Relaxed structures from a DFT study of F on N's site in a stack of monoclinic ZrO2(010) between TiN(001) electrodes with 5.5 more O per nm²

They can include metastable forms and reference structures, such as a clean host or a free molecule. Learned potentials proposed many of the starting structures, and made any amorphous part.

A periodic cell (FN59O124Ti60Zr56), relaxed in r2SCAN:
300
Lattice="10.6607 0 0 3.6445 10.1684 0 0.5174 -0.2549 30.6042" pbc="T T T"
Ti 5.845 7.697 0.015
N 11.259 2.251 0.121
N 11.971 6.396 0.144
Ti 9.88 6.661 0.064
N 6.131 9.841 0.117
N 8.945 0.416 0.2
N 4.848 1.31 0.157
N 7.223 3.028 0.165
N 3.061 3.884 0.201
N 5.42 5.617 0.202
N 7.852 7.235 0.237
N 3.685 8.135 0.2
N 10.234 8.937 0.232
N 9.577 4.693 0.255
Ti 11.338 2.145 2.143
N 0.374 0.077 2.229
Ti 8.987 0.489 2.199
N 6.894 0.91 2.203
Ti 4.806 1.334 2.195
N 2.745 1.758 2.204
N 9.273 2.584 2.202
Ti 7.214 3.022 2.224
N 5.128 3.462 2.177
Ti 3.052 3.828 2.23
N 11.666 4.285 2.174
Ti 9.593 4.661 2.249
N 7.508 5.133 2.23
N 3.381 6.015 2.192
N 9.914 6.814 2.217
N 5.77 7.713 2.202
Ti 3.704 8.183 2.225
N 12.288 8.534 2.198
N 8.161 9.381 2.174
Ti 6.067 9.878 2.185
Ti 5.432 5.576 2.26
Ti 11.978 6.41 2.257
Ti 7.844 7.248 2.292
Ti 10.236 8.973 2.261
N 8.964 0.493 4.345
N 4.819 1.336 4.316
Ti 2.752 1.749 4.339
N 11.35 2.177 4.32
Ti 9.286 2.589 4.342
N 7.212 3.015 4.323
Ti 5.128 3.442 4.339
N 3.065 3.871 4.33
Ti 11.677 4.27 4.31
Ti 7.517 5.112 4.349
N 5.45 5.578 4.349
Ti 3.376 6 4.316
N 11.983 6.407 4.33
Ti 9.925 6.819 4.337
Ti 5.744 7.712 4.325
N 3.692 8.128 4.345
N 10.218 8.956 4.348
Ti 8.149 9.413 4.301
N 6.08 9.818 4.324
Ti 0.365 0.086 4.382
Ti 6.899 0.912 4.353
N 9.598 4.702 4.351
N 7.835 7.26 4.353
Ti 12.296 8.547 4.362
Ti 7.823 7.288 6.317
Ti 4.808 1.278 6.412
Ti 7.239 3.014 6.4
Ti 3.058 3.882 6.429
Ti 11.99 6.388 6.395
Ti 3.7 8.108 6.43
N 0.355 0.074 6.521
Ti 8.963 0.53 6.45
N 6.897 0.905 6.488
N 2.761 1.754 6.468
Ti 11.354 2.201 6.466
N 9.29 2.593 6.477
N 5.144 3.437 6.463
N 11.676 4.294 6.487
Ti 9.617 4.669 6.466
N 7.53 5.144 6.477
Ti 5.447 5.623 6.473
N 3.385 6.003 6.501
N 9.895 6.824 6.507
N 5.765 7.698 6.521
N 12.29 8.556 6.497
Ti 10.188 8.955 6.473
N 8.141 9.365 6.498
Ti 6.082 9.8 6.469
N 4.858 1.338 8.44
N 3.12 3.855 8.442
N 5.518 5.538 8.428
N 11.966 6.456 8.43
N 6.021 9.805 8.447
N 11.393 2.174 8.483
N 7.241 3.004 8.532
N 9.58 4.681 8.47
F 7.849 7.253 8.5
N 10.2 8.934 8.458
N 8.942 0.548 8.609
Ti 5.118 3.416 8.581
N 3.666 8.134 8.617
Ti 0.327 0.159 8.738
Ti 6.929 0.946 8.678
Ti 7.455 4.932 8.699
Ti 10.113 6.737 8.664
Ti 12.277 8.573 8.69
Ti 5.559 7.81 8.817
Ti 3.31 5.959 8.911
Ti 2.81 1.727 8.985
Ti 11.79 4.202 9.004
Ti 8.172 9.584 9.01
Ti 9.37 2.662 9.101
O 3.587 0.538 10.343
O 2.088 5.216 10.355
O 5.072 3.359 10.529
O 10.633 3.58 10.499
O 7.479 5.062 10.524
O 10.12 6.294 10.512
O 6.094 8.118 10.523
O 10.728 0.578 10.635
O 6.806 0.828 10.602
O 2.38 2.636 10.63
O 4.344 6.103 10.569
O 12.016 8.599 10.582
O 8.822 8.735 10.645
O 8.558 2.514 10.97
Zr 8.779 0.294 11.517
Zr 3.533 4.422 11.55
Zr 9.111 4.659 11.579
Zr 6.402 2.499 11.872
Zr 11.527 2.18 11.987
Zr 10.591 7.618 11.989
Zr 7.799 9.799 11.976
Zr 5.225 7.212 12.125
O 4.888 1.295 12.827
O 9.08 6.301 12.832
O 3.641 6.078 12.924
O 10.047 1.104 13.011
O 2.163 0.961 13.099
O 2.266 3.579 13.073
O 10.335 3.644 13.116
O 4.986 3.706 13.12
O 7.663 3.72 13.101
O 4.143 8.594 13.139
O 12.043 8.893 13.055
O 7.465 1.127 13.162
O 6.72 8.594 13.174
O 9.385 8.832 13.213
O 11.622 6.35 13.296
O 6.38 6.167 13.388
Zr 3.59 2.298 14.147
Zr 13.3 7.418 14.083
Zr 8.915 2.349 14.196
Zr 8.022 7.313 14.232
Zr 6.215 4.551 14.628
Zr 11.569 4.646 14.586
Zr 5.333 9.631 14.574
Zr 10.726 9.717 14.637
O 3.426 0.578 15.281
O 8.706 0.664 15.411
O 2.526 5.729 15.358
O 7.887 5.668 15.408
O 2.13 3.211 15.683
O 4.777 3.203 15.666
O 7.458 3.182 15.731
O 10.143 3.253 15.673
O 3.893 8.31 15.669
O 6.557 8.297 15.739
O 9.247 8.299 15.707
O 11.898 8.327 15.695
O 0.763 0.64 15.97
O 6.056 0.65 15.996
O 5.237 5.689 16.041
O 10.564 5.723 16.012
Zr 3.535 4.617 16.751
Zr 8.898 4.594 16.809
Zr 8.011 9.686 16.768
Zr 13.364 9.691 16.765
Zr 6.174 2.316 17.229
Zr 11.526 2.32 17.201
Zr 5.312 7.397 17.22
Zr 10.655 7.412 17.216
O 4.452 1.236 17.917
O 9.816 1.243 17.928
O 3.596 6.322 17.922
O 8.952 6.32 17.94
O 2.287 3.705 18.25
O 4.954 3.708 18.328
O 7.623 3.701 18.283
O 10.297 3.71 18.326
O 4.102 8.8 18.329
O 6.767 8.786 18.27
O 9.431 8.802 18.334
O 12.1 8.79 18.25
O 1.801 1.229 18.651
O 7.124 1.23 18.666
O 6.266 6.318 18.679
O 11.599 6.323 18.677
Zr 3.515 2.319 19.378
Zr 8.857 2.308 19.384
Zr 7.995 7.4 19.388
Zr 13.327 7.405 19.383
Zr 6.229 4.598 19.829
Zr 11.559 4.604 19.822
Zr 5.377 9.683 19.826
Zr 10.702 9.68 19.826
O 3.462 0.591 20.523
O 8.788 0.591 20.526
O 2.633 5.672 20.52
O 7.959 5.67 20.526
O 2.126 3.209 20.932
O 4.791 3.202 20.871
O 10.115 3.209 20.865
O 3.942 8.286 20.873
O 6.601 8.289 20.94
O 9.269 8.284 20.875
O 11.934 8.288 20.929
O 7.458 3.21 20.964
O 0.776 0.603 21.263
O 6.131 0.585 21.288
O 5.301 5.666 21.304
O 10.621 5.669 21.295
Zr 3.571 4.591 21.994
Zr 8.897 4.589 22.008
Zr 8.037 9.672 21.993
Zr 13.38 9.682 21.986
Zr 6.187 2.321 22.436
Zr 11.508 2.335 22.425
Zr 5.341 7.389 22.448
Zr 10.662 7.397 22.424
O 4.481 1.216 23.138
O 3.613 6.305 23.147
O 8.933 6.318 23.144
O 9.798 1.224 23.178
O 2.302 3.719 23.487
O 7.653 3.707 23.542
O 10.307 3.717 23.532
O 4.089 8.773 23.522
O 6.763 8.766 23.483
O 9.428 8.779 23.532
O 12.092 8.791 23.464
O 4.977 3.697 23.553
O 1.819 1.229 23.806
O 7.152 1.261 23.881
O 6.262 6.295 23.93
O 11.624 6.31 23.878
Zr 3.519 2.304 24.578
Zr 8.889 2.326 24.639
Zr 7.971 7.364 24.608
Zr 13.304 7.371 24.586
Zr 5.312 9.722 25.014
Zr 10.678 9.709 24.972
Zr 6.274 4.56 25.102
Zr 11.599 4.618 25.076
O 3.337 0.611 25.732
O 7.922 5.714 25.832
O 8.643 0.694 25.876
O 2.617 5.681 25.874
O 3.844 8.299 26.048
O 4.83 3.128 26.082
O 2.188 3.169 26.135
O 10.215 3.273 26.052
O 9.202 8.284 26.089
O 11.889 8.38 26.089
O 6.493 8.339 26.188
O 5.881 0.537 26.338
O 11.249 0.668 26.311
O 7.525 3.235 26.307
O 10.57 5.834 26.409
O 5.198 5.602 26.467
Zr 7.898 9.656 27.207
Zr 13.317 9.671 27.241
Zr 3.61 4.419 27.276
Zr 9.081 4.665 27.273
Zr 5.125 7.335 27.525
Zr 6.219 2.113 27.557
Zr 11.566 2.25 27.636
Zr 10.589 7.64 27.592
O 4.437 1.134 28.379
O 4.207 8.921 28.466
O 10.036 3.308 28.582
O 2.067 3.785 28.633
O 12.263 8.38 28.64
O 2.091 0.804 28.669
O 7.441 0.957 28.69
O 10.216 0.976 28.698
O 5.291 3.51 28.711
O 3.903 5.988 28.67
O 9.147 8.785 28.672
O 7.779 4.827 28.774
O 10.151 6.162 28.822
O 6.578 7.601 28.801
Ti 0.767 -0.119 29.966
Ti 3.365 1.231 30.056
Ti 9.806 2.387 30.258
Ti 7.393 0.76 30.488
Ti 12.307 4.008 30.524
Ti 7.972 4.884 30.533
Ti 12.693 8.293 30.547
Ti 5.529 3.33 30.579
Ti 3.894 5.892 30.574
Ti 8.815 9.007 30.584

A periodic cell (FN59O124Ti60Zr56), relaxed in r2SCAN:
300
Lattice="10.6607 0 0 3.6445 10.1684 0 0.5174 -0.2549 30.6042" pbc="T T T"
Ti 5.87 7.73 0.006
N 4.868 1.345 0.146
N 11.283 2.278 0.111
N 11.991 6.424 0.14
Ti 9.9 6.686 0.06
N 6.153 9.872 0.113
N 8.966 0.439 0.195
N 7.24 3.061 0.152
N 3.082 3.919 0.195
N 5.442 5.651 0.191
N 7.872 7.265 0.228
N 3.709 8.165 0.192
N 10.257 8.97 0.226
N 9.597 4.721 0.251
Ti 11.361 2.178 2.132
N 0.399 0.109 2.219
Ti 9.007 0.524 2.189
N 6.919 0.947 2.192
Ti 4.829 1.371 2.181
N 2.769 1.79 2.192
N 9.295 2.616 2.186
Ti 7.238 3.052 2.211
N 5.151 3.499 2.167
Ti 3.075 3.861 2.221
N 11.69 4.318 2.163
Ti 9.616 4.699 2.244
N 7.529 5.171 2.22
N 3.407 6.051 2.184
Ti 11.999 6.442 2.249
N 9.937 6.847 2.207
N 5.794 7.748 2.191
Ti 3.728 8.217 2.215
N 12.313 8.564 2.191
N 8.184 9.415 2.157
Ti 6.092 9.915 2.17
Ti 5.459 5.611 2.25
Ti 7.87 7.284 2.279
Ti 10.261 8.998 2.253
N 8.991 0.527 4.322
Ti 6.923 0.951 4.35
N 4.843 1.376 4.307
Ti 2.779 1.78 4.329
N 11.378 2.213 4.306
Ti 9.316 2.627 4.33
N 7.236 3.059 4.296
Ti 5.149 3.488 4.322
N 3.091 3.907 4.321
Ti 11.707 4.301 4.297
N 9.625 4.738 4.336
Ti 7.537 5.148 4.343
N 5.476 5.622 4.343
Ti 3.406 6.037 4.305
N 12.01 6.44 4.323
Ti 9.952 6.856 4.328
Ti 5.77 7.758 4.318
N 3.719 8.165 4.336
N 10.248 8.991 4.341
Ti 8.177 9.448 4.273
N 6.103 9.857 4.32
Ti 0.385 0.122 4.369
N 7.861 7.299 4.35
Ti 12.328 8.579 4.352
Ti 7.853 7.356 6.325
Ti 9.004 0.557 6.412
Ti 4.816 1.306 6.413
Ti 11.383 2.245 6.45
Ti 7.265 3.098 6.361
N 5.17 3.496 6.441
Ti 3.081 3.925 6.419
Ti 9.663 4.723 6.435
Ti 12.025 6.422 6.388
Ti 3.731 8.144 6.423
N 8.168 9.415 6.398
N 0.373 0.113 6.489
N 6.928 0.96 6.455
N 2.787 1.793 6.463
N 9.319 2.638 6.455
N 11.708 4.329 6.457
N 7.557 5.198 6.462
Ti 5.47 5.683 6.464
N 3.417 6.046 6.491
N 9.925 6.859 6.499
N 5.797 7.757 6.531
N 12.319 8.585 6.49
Ti 10.197 8.963 6.455
Ti 6.118 9.842 6.48
N 4.887 1.453 8.408
N 3.152 3.901 8.44
N 5.536 5.578 8.427
N 12.008 6.475 8.438
Ti 7.047 1.129 8.476
N 11.399 2.201 8.473
N 7.272 3.094 8.49
N 9.645 4.712 8.455
F 7.894 7.198 8.502
N 10.264 8.932 8.458
N 5.925 9.906 8.46
N 8.968 0.594 8.566
Ti 5.136 3.498 8.564
N 3.701 8.171 8.628
Ti 0.309 0.208 8.715
Ti 7.473 5.014 8.673
Ti 10.144 6.674 8.678
Ti 12.31 8.568 8.678
Ti 5.618 7.957 8.826
Ti 3.359 5.986 8.923
Ti 2.893 1.641 8.981
Ti 9.393 2.704 9.049
Ti 11.852 4.156 9.06
Ti 8.842 9.836 9.469
O 3.668 0.538 10.399
O 6.547 0.756 10.438
O 2.088 5.221 10.391
O 5.073 3.357 10.53
O 10.564 3.541 10.525
O 7.501 5.061 10.514
O 10.127 6.277 10.539
O 10.723 0.578 10.646
O 2.335 2.641 10.576
O 4.362 6.068 10.593
O 6.072 8.172 10.579
O 12 8.633 10.578
O 8.452 2.373 10.937
O 8.89 8.647 10.894
Zr 8.813 0.273 11.528
Zr 3.523 4.396 11.554
Zr 9.074 4.637 11.61
Zr 6.347 2.438 11.869
Zr 11.517 2.153 11.979
Zr 10.545 7.606 12.028
Zr 5.203 7.173 12.14
Zr 7.657 9.782 12.099
O 4.872 1.237 12.879
O 3.626 6.027 12.947
O 9.066 6.263 12.869
O 2.182 0.874 13.047
O 10.057 1.058 13.034
O 7.453 1.058 13.117
O 2.249 3.515 13.074
O 4.969 3.645 13.124
O 10.311 3.593 13.127
O 7.636 3.663 13.09
O 4.097 8.553 13.146
O 12.002 8.837 13.074
O 6.65 8.512 13.248
O 11.6 6.295 13.325
O 9.313 8.797 13.319
O 6.371 6.103 13.384
Zr 13.264 7.369 14.096
Zr 3.563 2.268 14.177
Zr 8.888 2.307 14.201
Zr 7.996 7.266 14.28
Zr 6.188 4.51 14.636
Zr 11.538 4.61 14.6
Zr 5.277 9.582 14.6
Zr 10.691 9.675 14.659
O 3.382 0.535 15.285
O 8.675 0.631 15.414
O 7.853 5.619 15.435
O 2.496 5.688 15.38
O 7.43 3.135 15.729
O 2.105 3.168 15.69
O 4.748 3.17 15.676
O 10.111 3.214 15.681
O 3.857 8.276 15.681
O 11.865 8.292 15.713
O 9.207 8.248 15.769
O 6.519 8.264 15.771
O 0.727 0.61 15.978
O 6.019 0.616 16.003
O 5.21 5.655 16.046
O 10.536 5.685 16.026
Zr 3.511 4.587 16.768
Zr 8.878 4.554 16.829
Zr 7.977 9.653 16.789
Zr 13.331 9.66 16.781
Zr 6.152 2.281 17.243
Zr 11.501 2.288 17.216
Zr 5.286 7.359 17.244
Zr 10.626 7.377 17.239
O 4.428 1.207 17.928
O 9.79 1.212 17.939
O 3.576 6.287 17.94
O 8.935 6.278 17.965
O 2.265 3.675 18.26
O 4.935 3.677 18.336
O 7.601 3.668 18.291
O 10.277 3.676 18.337
O 4.077 8.771 18.337
O 6.743 8.757 18.29
O 12.074 8.761 18.264
O 9.405 8.772 18.358
O 1.781 1.198 18.655
O 7.104 1.198 18.672
O 6.25 6.286 18.687
O 11.583 6.292 18.689
Zr 3.494 2.295 19.393
Zr 8.837 2.281 19.401
Zr 7.976 7.374 19.407
Zr 13.305 7.38 19.4
Zr 6.21 4.57 19.843
Zr 11.54 4.578 19.837
Zr 5.356 9.657 19.838
Zr 10.681 9.653 19.842
O 3.44 0.569 20.534
O 8.768 0.568 20.538
O 2.612 5.65 20.535
O 7.936 5.646 20.542
O 2.111 3.186 20.939
O 4.774 3.182 20.879
O 10.098 3.188 20.874
O 3.924 8.267 20.881
O 6.584 8.265 20.948
O 9.251 8.262 20.891
O 11.918 8.265 20.936
O 7.443 3.186 20.97
O 0.759 0.585 21.269
O 6.113 0.567 21.294
O 5.283 5.648 21.307
O 10.604 5.651 21.3
Zr 3.558 4.574 22.007
Zr 8.885 4.572 22.021
Zr 8.022 9.656 22.005
Zr 13.367 9.665 21.999
Zr 6.174 2.303 22.447
Zr 11.497 2.316 22.437
Zr 10.649 7.378 22.438
Zr 5.329 7.37 22.459
O 4.475 1.198 23.149
O 9.791 1.208 23.189
O 3.605 6.29 23.158
O 8.926 6.302 23.154
O 2.293 3.703 23.494
O 7.643 3.693 23.548
O 10.3 3.704 23.537
O 4.078 8.759 23.529
O 6.75 8.754 23.486
O 9.417 8.765 23.541
O 12.08 8.778 23.468
O 4.969 3.682 23.558
O 1.818 1.214 23.807
O 7.147 1.248 23.883
O 6.258 6.28 23.927
O 11.623 6.296 23.879
Zr 3.514 2.29 24.591
Zr 8.883 2.319 24.65
Zr 7.962 7.358 24.617
Zr 13.298 7.365 24.598
Zr 5.305 9.714 25.022
Zr 10.665 9.701 24.979
Zr 6.27 4.552 25.108
Zr 11.597 4.61 25.082
O 3.33 0.599 25.745
O 7.916 5.706 25.83
O 8.634 0.69 25.88
O 2.612 5.679 25.881
O 4.83 3.125 26.085
O 2.19 3.166 26.137
O 10.214 3.268 26.055
O 3.84 8.296 26.056
O 9.191 8.274 26.098
O 11.886 8.377 26.087
O 6.488 8.326 26.176
O 5.872 0.526 26.343
O 11.245 0.673 26.309
O 7.524 3.23 26.309
O 10.565 5.833 26.403
O 5.198 5.607 26.465
Zr 7.885 9.635 27.228
Zr 13.315 9.68 27.248
Zr 3.618 4.423 27.281
Zr 9.084 4.669 27.271
Zr 5.126 7.341 27.532
Zr 6.215 2.103 27.557
Zr 11.57 2.256 27.639
Zr 10.592 7.647 27.596
O 4.438 1.137 28.377
O 4.212 8.935 28.463
O 10.043 3.325 28.585
O 2.075 3.797 28.628
O 12.272 8.389 28.638
O 2.098 0.813 28.663
O 7.461 0.965 28.681
O 10.223 0.99 28.695
O 5.302 3.518 28.704
O 3.916 5.998 28.67
O 9.171 8.803 28.67
O 7.783 4.866 28.765
O 10.168 6.169 28.82
O 6.599 7.663 28.782
Ti 0.779 -0.1 29.961
Ti 3.377 1.257 30.049
Ti 9.823 2.419 30.265
Ti 7.416 0.784 30.479
Ti 12.328 4.036 30.521
Ti 7.988 4.916 30.522
Ti 12.711 8.317 30.545
Ti 5.552 3.352 30.576
Ti 3.918 5.916 30.579
Ti 8.839 9.046 30.595
